Relaxed structures from a DFT study of ZnMe2 adsorbed on bare bixbyite In2O3(111)

They can include metastable forms and reference structures, such as a clean host or a free molecule. Learned potentials proposed many of the starting structures, and made any amorphous part.

A slab (C2H6In48O72Zn), relaxed in r2SCAN+rVV10 with the first 40 atoms held:
129
Lattice="14.3236 0 0 -7.1618 12.4046 0 0 0 29" pbc="T T F"
O -0.072 6.263 5
O 1.769 9.211 5
O -1.705 9.331 5
O 3.417 6.011 5.369
O -3.668 6.436 5.37
O 0.243 12.359 5.369
O 10.505 0.03 5.508
O 8.788 2.981 5.468
O 1.933 3.287 5.507
O 5.347 3.3 5.468
O 7.343 6.12 5.468
O 9.039 9.083 5.508
In -0.003 8.268 5.784
In 6.966 1.944 5.857
In 9.152 5.06 5.857
In 5.36 5.396 5.857
In -1.804 5.543 5.966
In 3.259 8.071 5.965
In -1.462 11.191 5.966
In 10.611 2.016 6.104
In 3.6 2.203 6.105
In 1.517 5.307 6.093
In 7.268 8.181 6.105
In -3.327 8.433 6.094
In 1.802 11.065 6.093
In 0.326 2.225 6.333
In -5.4 11.005 6.333
In 5.066 11.575 6.333
O 1.904 0.682 6.372
O 12.775 1.308 6.37
O 6.798 10.41 6.373
O 5.116 0.781 6.595
O 11.085 4.04 6.595
O 5.277 7.579 6.595
O -0.346 4.232 6.854
O 3.665 9.989 6.854
O -3.326 10.585 6.854
O 1.596 7.308 7.069
O -1.633 7.364 7.07
O 0.03 10.133 7.069
O 7.22 2.195 7.958
O 5.448 5.048 7.955
O 8.805 5.146 7.957
O 10.516 1.812 8.233
O 3.47 2.385 8.233
O 7.488 8.203 8.234
O 1.93 4.866 8.369
O -3.915 8.292 8.361
O 1.978 11.642 8.374
O 0.308 1.988 8.467
O -5.597 11.141 8.467
O 5.29 11.674 8.472
In 2.044 0.826 8.814
In 5.353 1.293 8.75
In 12.579 1.359 8.824
In 10.529 3.987 8.758
In 5.601 7.125 8.754
In 6.862 10.215 8.853
In -0.004 4.135 8.973
In 7.157 4.131 8.971
In -3.588 10.328 8.971
In 3.582 10.336 8.977
In 1.735 6.909 9.118
In -2.054 7.439 9.121
In 0.304 10.454 9.12
In 8.717 1.141 9.196
In 3.79 4.282 9.191
In 8.969 6.97 9.181
O -0.312 6.278 9.478
O 1.876 8.995 9.483
O -1.575 9.537 9.484
O -1.933 3.396 9.577
O 5.189 9.033 9.591
O -3.251 12.378 9.566
O 6.826 0.065 9.718
O 10.851 5.876 9.716
O 3.799 6.458 9.712
O 5.509 3.113 9.986
O 8.863 3.212 9.988
O 7.086 6.059 9.98
O 1.626 0.891 10.871
O 12.717 0.956 10.873
O 7.169 10.528 10.911
O 0.338 4.034 11.094
O -3.853 10.109 11.092
O 3.496 10.681 11.099
O 3.229 4.227 11.349
O 9.185 7.471 11.302
O 9.041 0.685 11.357
In -0.336 6.043 11.613
O 1.539 6.96 11.578
O -1.912 7.586 11.555
In 2.089 9.099 11.618
In -1.776 9.665 11.621
O 0.353 10.261 11.583
In 7.053 0.081 11.849
In 3.702 6.252 11.843
In -3.815 12.264 11.79
In -1.529 2.965 11.851
In 10.709 6.082 11.859
In 5.366 9.597 11.859
In 11.059 0.192 11.985
In 1.795 2.725 11.978
In 8.658 9.43 12.032
In 14.312 0.003 12.136
In 8.958 2.871 12.091
In 5.169 3.21 12.087
In 7.347 6.313 12.079
O -1.944 4.984 12.435
O 3.812 8.236 12.441
O -1.891 11.588 12.446
O 6.973 2.144 12.477
O 8.966 4.965 12.476
O 5.524 5.284 12.479
O 3.663 1.832 12.559
O 10.902 2.252 12.579
O 6.911 8.298 12.583
O 0.065 1.997 12.936
O 5.399 11.457 12.945
O -5.442 11.365 12.973
H -3.521 8.329 13.565
H 9.135 8.021 14.12
C -4.297 8.642 14.278
Zn -4.46 10.631 14.642
H 3.662 0.489 15.194
H -3.926 8.328 15.26
C -4.01 12.128 15.786
H 2.233 0.17 16.176
H -3.372 11.859 16.629

A slab (C2H6In48O72Zn), relaxed in r2SCAN+rVV10 with the first 40 atoms held:
129
Lattice="14.3236 0 0 -7.1618 12.4046 0 0 0 29" pbc="T T F"
O -0.072 6.263 5
O 1.769 9.211 5
O -1.705 9.331 5
O 3.417 6.011 5.369
O -3.668 6.436 5.37
O 0.243 12.359 5.369
O 10.505 0.03 5.508
O 8.788 2.981 5.468
O 1.933 3.287 5.507
O 5.347 3.3 5.468
O 7.343 6.12 5.468
O 9.039 9.083 5.508
In -0.003 8.268 5.784
In 6.966 1.944 5.857
In 9.152 5.06 5.857
In 5.36 5.396 5.857
In -1.804 5.543 5.966
In 3.259 8.071 5.965
In -1.462 11.191 5.966
In 10.611 2.016 6.104
In 3.6 2.203 6.105
In 1.517 5.307 6.093
In 7.268 8.181 6.105
In -3.327 8.433 6.094
In 1.802 11.065 6.093
In 0.326 2.225 6.333
In -5.4 11.005 6.333
In 5.066 11.575 6.333
O 1.904 0.682 6.372
O 12.775 1.308 6.37
O 6.798 10.41 6.373
O 5.116 0.781 6.595
O 11.085 4.04 6.595
O 5.277 7.579 6.595
O -0.346 4.232 6.854
O 3.665 9.989 6.854
O -3.326 10.585 6.854
O 1.596 7.308 7.069
O -1.633 7.364 7.07
O 0.03 10.133 7.069
O 7.22 2.195 7.958
O 5.448 5.048 7.956
O 8.805 5.146 7.957
O 10.516 1.812 8.233
O 3.47 2.385 8.233
O 7.488 8.203 8.234
O 1.93 4.866 8.369
O -3.915 8.292 8.362
O 1.978 11.642 8.374
O 0.308 1.988 8.467
O -5.597 11.141 8.467
O 5.29 11.674 8.472
In 2.044 0.826 8.814
In 5.353 1.293 8.75
In 12.579 1.359 8.824
In 10.529 3.987 8.758
In 5.601 7.125 8.754
In 6.862 10.215 8.853
In -0.004 4.135 8.973
In 7.157 4.131 8.971
In -3.588 10.328 8.971
In 3.582 10.336 8.977
In 1.735 6.909 9.118
In -2.053 7.439 9.121
In 0.303 10.454 9.12
In 8.717 1.141 9.196
In 3.79 4.282 9.191
In 8.969 6.97 9.181
O -0.312 6.278 9.478
O 1.876 8.995 9.483
O -1.575 9.537 9.484
O -1.933 3.396 9.577
O 5.189 9.033 9.591
O -3.251 12.378 9.566
O 6.827 0.065 9.718
O 10.851 5.876 9.716
O 3.799 6.458 9.713
O 5.509 3.113 9.986
O 8.863 3.212 9.988
O 7.086 6.059 9.98
O 1.626 0.891 10.872
O 12.717 0.956 10.873
O 7.169 10.528 10.911
O 0.338 4.034 11.095
O -3.853 10.109 11.092
O 3.496 10.681 11.099
O 3.229 4.227 11.349
O 9.185 7.471 11.302
O 9.041 0.685 11.357
In -0.336 6.043 11.613
O 1.539 6.96 11.578
O -1.912 7.586 11.555
In 2.089 9.099 11.618
In -1.776 9.665 11.621
O 0.353 10.261 11.583
In 7.053 0.081 11.849
In 3.702 6.252 11.843
In -3.815 12.264 11.79
In -1.529 2.965 11.851
In 10.708 6.082 11.859
In 5.366 9.597 11.859
In 11.059 0.192 11.986
In 1.795 2.725 11.979
In 8.658 9.43 12.032
In 14.312 0.003 12.136
In 8.958 2.871 12.091
In 5.169 3.21 12.088
In 7.347 6.313 12.079
O -1.944 4.984 12.435
O 3.812 8.236 12.441
O -1.891 11.588 12.447
O 6.973 2.144 12.477
O 8.966 4.965 12.476
O 5.524 5.284 12.479
O 3.663 1.832 12.56
O 10.902 2.253 12.579
O 6.91 8.298 12.583
O 0.065 1.997 12.937
O 5.399 11.457 12.945
O -5.442 11.365 12.972
H -3.523 8.328 13.563
H 9.134 8.019 14.12
C -4.298 8.642 14.277
Zn -4.461 10.63 14.64
H 3.677 0.481 15.195
H -3.925 8.329 15.259
C -4.008 12.127 15.784
H 2.235 0.179 16.163
H -3.381 11.856 16.634

A slab (C2H6In48O72Zn), relaxed in r2SCAN+rVV10 with the first 40 atoms held:
129
Lattice="14.3236 0 0 -7.1618 12.4046 0 0 0 29" pbc="T T F"
O -0.072 6.263 5
O 1.769 9.211 5
O -1.705 9.331 5
O 3.417 6.011 5.369
O -3.668 6.436 5.37
O 0.243 12.359 5.369
O 10.505 0.03 5.508
O 8.788 2.981 5.468
O 1.933 3.287 5.507
O 5.347 3.3 5.468
O 7.343 6.12 5.468
O 9.039 9.083 5.508
In -0.003 8.268 5.784
In 6.966 1.944 5.857
In 9.152 5.06 5.857
In 5.36 5.396 5.857
In -1.804 5.543 5.966
In 3.259 8.071 5.965
In -1.462 11.191 5.966
In 10.611 2.016 6.104
In 3.6 2.203 6.105
In 1.517 5.307 6.093
In 7.268 8.181 6.105
In -3.327 8.433 6.094
In 1.802 11.065 6.093
In 0.326 2.225 6.333
In -5.4 11.005 6.333
In 5.066 11.575 6.333
O 1.904 0.682 6.372
O 12.775 1.308 6.37
O 6.798 10.41 6.373
O 5.116 0.781 6.595
O 11.085 4.04 6.595
O 5.277 7.579 6.595
O -0.346 4.232 6.854
O 3.665 9.989 6.854
O -3.326 10.585 6.854
O 1.596 7.308 7.069
O -1.633 7.364 7.07
O 0.03 10.133 7.069
O 7.214 2.202 7.957
O 5.45 5.05 7.958
O 8.807 5.158 7.955
O 10.519 1.814 8.234
O 3.47 2.386 8.234
O 7.49 8.202 8.233
O 1.929 4.866 8.374
O -3.915 8.296 8.369
O 1.974 11.645 8.362
O 0.3 1.982 8.472
O -5.597 11.139 8.468
O 5.282 11.677 8.467
In 2.046 0.827 8.824
In 5.348 1.289 8.758
In 10.529 3.987 8.754
In 5.602 7.118 8.75
In 6.853 10.217 8.813
In 12.574 1.35 8.855
In -0.004 4.13 8.977
In 7.158 4.137 8.971
In -3.581 10.336 8.973
In 3.573 10.344 8.97
In 1.737 6.91 9.119
In -2.049 7.443 9.119
In 0.304 10.46 9.12
In 8.711 1.148 9.181
In 3.789 4.28 9.196
In 8.973 6.977 9.191
O -0.312 6.277 9.483
O 1.882 8.996 9.484
O -1.571 9.532 9.478
O -1.937 3.39 9.591
O 5.181 9.026 9.565
O -3.257 12.377 9.577
O 6.823 0.065 9.716
O 10.852 5.881 9.712
O 3.802 6.456 9.718
O 5.509 3.118 9.988
O 8.864 3.234 9.98
O 7.101 6.072 9.986
O 1.628 0.909 10.873
O 12.691 0.928 10.912
O 7.117 10.547 10.871
O 0.337 4.032 11.099
O -3.84 10.09 11.094
O 3.517 10.683 11.092
O 9.036 0.71 11.302
O 9.205 7.49 11.349
O 3.231 4.228 11.357
In -0.329 6.042 11.618
O 1.545 6.964 11.583
O -1.906 7.587 11.577
In 2.094 9.107 11.62
In -1.763 9.67 11.613
O 0.361 10.263 11.555
In 10.722 6.068 11.843
In 3.703 6.252 11.849
In 5.364 9.572 11.789
In 7.072 0.086 11.858
In -1.536 2.955 11.86
In -3.833 12.242 11.851
In 10.996 0.187 12.033
In 1.795 2.727 11.985
In 8.622 9.483 11.978
In 0.005 0.004 12.136
In 8.953 2.881 12.079
In 5.166 3.207 12.091
In 7.355 6.319 12.087
O -1.938 4.981 12.441
O 3.817 8.244 12.446
O -1.876 11.592 12.435
O 6.976 2.153 12.476
O 8.973 4.974 12.479
O 5.529 5.289 12.476
O 3.659 1.833 12.578
O 10.89 2.267 12.584
O 6.914 8.312 12.559
O 0.058 1.995 12.945
O -5.468 11.345 12.936
O 5.399 11.43 12.973
H 1.804 11.285 13.569
H 9.537 0.48 14.118
C 2.468 11.802 14.277
Zn 4.269 10.941 14.637
H 5.738 8.967 15.179
H 2.015 11.639 15.263
C 5.328 9.786 15.777
H 6.172 10.352 16.181
H 4.767 9.36 16.61

A slab (C2H6In48O72Zn), relaxed in r2SCAN+rVV10 with the first 40 atoms held:
129
Lattice="14.3236 0 0 -7.1618 12.4046 0 0 0 29" pbc="T T F"
O -0.072 6.263 5
O 1.769 9.211 5
O -1.705 9.331 5
O 3.417 6.011 5.369
O -3.668 6.436 5.37
O 0.243 12.359 5.369
O 10.505 0.03 5.508
O 8.788 2.981 5.468
O 1.933 3.287 5.507
O 5.347 3.3 5.468
O 7.343 6.12 5.468
O 9.039 9.083 5.508
In -0.003 8.268 5.784
In 6.966 1.944 5.857
In 9.152 5.06 5.857
In 5.36 5.396 5.857
In -1.804 5.543 5.966
In 3.259 8.071 5.965
In -1.462 11.191 5.966
In 10.611 2.016 6.104
In 3.6 2.203 6.105
In 1.517 5.307 6.093
In 7.268 8.181 6.105
In -3.327 8.433 6.094
In 1.802 11.065 6.093
In 0.326 2.225 6.333
In -5.4 11.005 6.333
In 5.066 11.575 6.333
O 1.904 0.682 6.372
O 12.775 1.308 6.37
O 6.798 10.41 6.373
O 5.116 0.781 6.595
O 11.085 4.04 6.595
O 5.277 7.579 6.595
O -0.346 4.232 6.854
O 3.665 9.989 6.854
O -3.326 10.585 6.854
O 1.596 7.308 7.069
O -1.633 7.364 7.07
O 0.03 10.133 7.069
O 7.227 2.195 7.951
O 5.463 5.053 7.957
O 8.807 5.161 7.955
O 10.501 1.817 8.22
O 3.474 2.384 8.236
O 7.496 8.208 8.229
O 1.933 4.859 8.367
O -3.91 8.306 8.376
O 1.982 11.635 8.378
O 0.302 1.978 8.466
O -5.604 11.182 8.491
O 5.273 11.671 8.458
In 10.518 3.998 8.745
In 5.343 1.291 8.757
In 12.562 1.365 8.762
In 5.604 7.126 8.754
In 6.848 10.216 8.798
In 2.036 0.879 8.919
In 0.02 4.112 8.992
In 7.169 4.137 8.969
In 3.58 10.318 8.971
In -3.588 10.351 8.98
In 1.739 6.898 9.117
In -2.038 7.439 9.123
In 0.309 10.449 9.122
In 8.704 1.142 9.177
In 3.804 4.279 9.186
In 8.976 6.987 9.191
O -1.947 3.402 9.549
O -0.309 6.253 9.497
O 1.881 8.986 9.483
O -1.571 9.534 9.482
O 5.192 9.033 9.579
O -3.282 12.399 9.622
O 6.813 0.057 9.709
O 10.847 5.889 9.712
O 3.803 6.476 9.698
O 5.556 3.103 9.972
O 8.878 3.219 9.988
O 7.111 6.08 9.987
O 12.691 0.945 10.796
O 7.117 10.532 10.858
O 1.623 1.108 11.004
O 0.298 3.939 11.13
O -3.83 10.097 11.1
O 3.521 10.654 11.109
O 9.04 0.677 11.313
O 3.308 4.229 11.284
O 9.203 7.5 11.357
In -0.313 5.987 11.634
O 1.549 6.93 11.569
O -1.889 7.57 11.581
In 2.089 9.067 11.617
In -1.757 9.653 11.619
O 0.376 10.254 11.566
In 7.05 0.085 11.841
In -1.581 2.963 11.767
In 10.726 6.082 11.842
In 3.717 6.229 11.836
In 11.036 0.185 11.908
In 5.355 9.605 11.869
In -3.805 12.285 11.879
In 8.637 9.495 11.98
In -7.138 12.401 11.968
In 8.966 2.878 12.09
In 5.216 3.221 12.072
In 7.366 6.339 12.09
In 1.876 2.886 12.293
O -1.959 4.962 12.438
O 3.821 8.221 12.44
O 7.015 2.141 12.485
O 8.986 4.976 12.476
O 5.564 5.299 12.485
O -1.861 11.562 12.457
O 3.793 1.811 12.581
O 10.897 2.22 12.605
O 6.927 8.343 12.588
O -5.472 11.381 12.898
O 5.404 11.551 12.97
O -0.353 1.783 13.121
C 1.691 3.984 14.17
H 0.713 4.466 14.235
H 2.477 4.736 14.29
Zn 12.9 1 14.422
H 1.774 3.27 14.989
H 10.939 0.33 15.817
C 11.969 0.615 16.045
H 5.287 12.181 16.552
H 11.95 1.472 16.718

A slab (C2H6In48O72Zn), relaxed in r2SCAN+rVV10 with the first 40 atoms held:
129
Lattice="14.3236 0 0 -7.1618 12.4046 0 0 0 29" pbc="T T F"
O -0.072 6.263 5
O 1.769 9.211 5
O -1.705 9.331 5
O 3.417 6.011 5.369
O -3.668 6.436 5.37
O 0.243 12.359 5.369
O 10.505 0.03 5.508
O 8.788 2.981 5.468
O 1.933 3.287 5.507
O 5.347 3.3 5.468
O 7.343 6.12 5.468
O 9.039 9.083 5.508
In -0.003 8.268 5.784
In 6.966 1.944 5.857
In 9.152 5.06 5.857
In 5.36 5.396 5.857
In -1.804 5.543 5.966
In 3.259 8.071 5.965
In -1.462 11.191 5.966
In 10.611 2.016 6.104
In 3.6 2.203 6.105
In 1.517 5.307 6.093
In 7.268 8.181 6.105
In -3.327 8.433 6.094
In 1.802 11.065 6.093
In 0.326 2.225 6.333
In -5.4 11.005 6.333
In 5.066 11.575 6.333
O 1.904 0.682 6.372
O 12.775 1.308 6.37
O 6.798 10.41 6.373
O 5.116 0.781 6.595
O 11.085 4.04 6.595
O 5.277 7.579 6.595
O -0.346 4.232 6.854
O 3.665 9.989 6.854
O -3.326 10.585 6.854
O 1.596 7.308 7.069
O -1.633 7.364 7.07
O 0.03 10.133 7.069
O 7.222 2.209 7.965
O 5.451 5.045 7.968
O 8.8 5.167 7.969
O 10.517 1.821 8.244
O 3.487 2.391 8.234
O 7.483 8.198 8.242
O 1.921 4.861 8.409
O -3.912 8.293 8.39
O 1.979 11.641 8.395
O 0.299 1.988 8.48
O -5.597 11.136 8.484
O 5.283 11.682 8.495
In 2.075 0.828 8.738
In 5.364 1.293 8.746
In 10.513 4.008 8.745
In 5.595 7.106 8.742
In 12.572 1.372 8.772
In 6.851 10.202 8.771
In -0.001 4.131 8.984
In 7.159 4.141 8.988
In -3.576 10.321 8.975
In 3.567 10.335 8.97
In 1.74 6.915 9.119
In -2.044 7.424 9.118
In 0.292 10.456 9.118
In 8.701 1.155 9.179
In 3.802 4.283 9.195
In 8.966 6.98 9.205
O -0.307 6.254 9.542
O 1.882 9.005 9.531
O -1.575 9.516 9.528
O -1.948 3.397 9.59
O 5.179 9.024 9.575
O -3.239 12.366 9.567
O 6.824 0.062 9.729
O 10.849 5.884 9.749
O 3.798 6.463 9.738
O 5.517 3.108 10.012
O 8.871 3.231 10.006
O 7.089 6.081 10.014
O 1.678 0.948 10.793
O 12.723 0.986 10.903
O 7.104 10.521 10.878
O -3.875 10.132 11.14
O 3.586 10.693 11.149
O 0.268 3.93 11.196
O 9.025 0.715 11.334
O 3.24 4.216 11.35
O 9.175 7.511 11.37
O 1.548 6.941 11.641
O -1.92 7.582 11.648
O 0.369 10.282 11.63
In -0.334 6.049 11.68
In 2.071 9.093 11.664
In -1.759 9.655 11.663
In 0.049 0.017 11.834
In -1.635 3.027 11.782
In 5.355 9.479 11.752
In -3.769 12.271 11.772
In 7.047 0.086 11.862
In 10.992 0.232 11.916
In 10.707 6.104 11.879
In 3.69 6.241 11.87
In 1.848 2.737 11.96
In 8.631 9.493 12.02
In 8.93 2.903 12.105
In 5.184 3.212 12.114
In 7.345 6.329 12.115
O 6.976 2.141 12.524
O -1.956 4.984 12.489
O 8.973 4.987 12.521
O 5.519 5.299 12.515
O 3.807 8.243 12.479
O -1.888 11.585 12.468
O 3.663 1.816 12.628
O 10.901 2.236 12.616
O 6.925 8.357 12.646
O -5.507 11.485 12.98
O 5.432 11.491 13.022
O 0.368 1.713 13.144
Zn 1.404 0.626 14.395
C 5.561 11.434 14.45
H 6.472 10.892 14.718
H 12.773 0.04 14.867
H 4.708 10.909 14.889
C 2.059 0.472 16.198
H 3.15 0.456 16.18
H -5.447 11.945 16.651
H 1.737 1.302 16.828

A slab (C2H6In48O72Zn), relaxed in r2SCAN+rVV10 with the first 40 atoms held:
129
Lattice="14.3236 0 0 -7.1618 12.4046 0 0 0 29" pbc="T T F"
O -0.072 6.263 5
O 1.769 9.211 5
O -1.705 9.331 5
O 3.417 6.011 5.369
O -3.668 6.436 5.37
O 0.243 12.359 5.369
O 10.505 0.03 5.508
O 8.788 2.981 5.468
O 1.933 3.287 5.507
O 5.347 3.3 5.468
O 7.343 6.12 5.468
O 9.039 9.083 5.508
In -0.003 8.268 5.784
In 6.966 1.944 5.857
In 9.152 5.06 5.857
In 5.36 5.396 5.857
In -1.804 5.543 5.966
In 3.259 8.071 5.965
In -1.462 11.191 5.966
In 10.611 2.016 6.104
In 3.6 2.203 6.105
In 1.517 5.307 6.093
In 7.268 8.181 6.105
In -3.327 8.433 6.094
In 1.802 11.065 6.093
In 0.326 2.225 6.333
In -5.4 11.005 6.333
In 5.066 11.575 6.333
O 1.904 0.682 6.372
O 12.775 1.308 6.37
O 6.798 10.41 6.373
O 5.116 0.781 6.595
O 11.085 4.04 6.595
O 5.277 7.579 6.595
O -0.346 4.232 6.854
O 3.665 9.989 6.854
O -3.326 10.585 6.854
O 1.596 7.308 7.069
O -1.633 7.364 7.07
O 0.03 10.133 7.069
O 7.217 2.195 7.959
O 5.452 5.054 7.958
O 8.798 5.153 7.951
O 10.521 1.812 8.231
O 3.473 2.38 8.235
O 7.487 8.205 8.235
O 1.937 4.864 8.364
O -3.913 8.297 8.372
O 1.973 11.642 8.369
O 0.31 1.983 8.466
O -5.593 11.137 8.471
O 5.278 11.679 8.47
In 10.528 3.984 8.749
In 2.047 0.823 8.826
In 5.352 1.288 8.759
In 12.582 1.359 8.835
In 5.601 7.127 8.755
In 6.85 10.219 8.831
In 0.003 4.128 8.969
In 7.159 4.136 8.971
In -3.577 10.334 8.976
In 3.572 10.337 8.979
In 1.738 6.91 9.116
In -2.048 7.435 9.122
In 0.296 10.46 9.119
In 8.721 1.147 9.185
In 3.791 4.281 9.189
In 8.97 6.977 9.187
O -0.301 6.265 9.461
O 1.863 8.999 9.492
O -1.571 9.542 9.489
O -1.933 3.399 9.579
O 5.177 9.032 9.582
O -3.248 12.375 9.587
O 6.836 0.069 9.731
O 10.833 5.87 9.699
O 3.799 6.458 9.713
O 5.51 3.119 9.982
O 8.868 3.224 9.981
O 7.1 6.072 9.988
O 1.628 0.905 10.876
O 12.726 0.958 10.885
O 7.129 10.541 10.881
O 0.346 4.026 11.09
O -3.827 10.097 11.11
O 3.482 10.684 11.103
O 9.071 0.709 11.328
O 9.205 7.495 11.348
O 3.237 4.229 11.353
O -1.925 7.537 11.465
In -0.328 6.028 11.597
O 1.539 6.958 11.581
In 2.079 9.1 11.628
In -1.789 9.618 11.634
O 0.332 10.247 11.622
In 10.724 6.059 11.828
In 3.705 6.256 11.842
In -3.844 12.247 11.842
In 7.107 0.117 11.859
In -1.516 2.959 11.859
In 5.351 9.607 11.856
In 11.064 0.198 11.993
In 1.804 2.726 11.984
In 8.621 9.482 11.984
In 8.978 2.889 12.083
In 5.171 3.218 12.082
In 7.356 6.33 12.087
In -0.001 -0.001 12.165
O -1.931 4.978 12.446
O 3.808 8.24 12.445
O 6.99 2.184 12.46
O 8.979 4.98 12.479
O 5.531 5.297 12.478
O -1.863 11.627 12.456
O 3.671 1.832 12.577
O 10.91 2.262 12.59
O 6.914 8.318 12.583
O -5.454 11.344 12.949
O 0.075 2.003 12.952
O 5.391 11.459 12.952
H -2.892 9.002 13.874
Zn -0.825 10.728 14.1
H 1.612 11.665 14.14
H -1.394 8.122 14.227
C -1.902 9.081 14.346
H 7.641 0.612 14.393
C 0.643 11.947 14.571
H -2.132 9.181 15.414
H 0.771 11.856 15.654
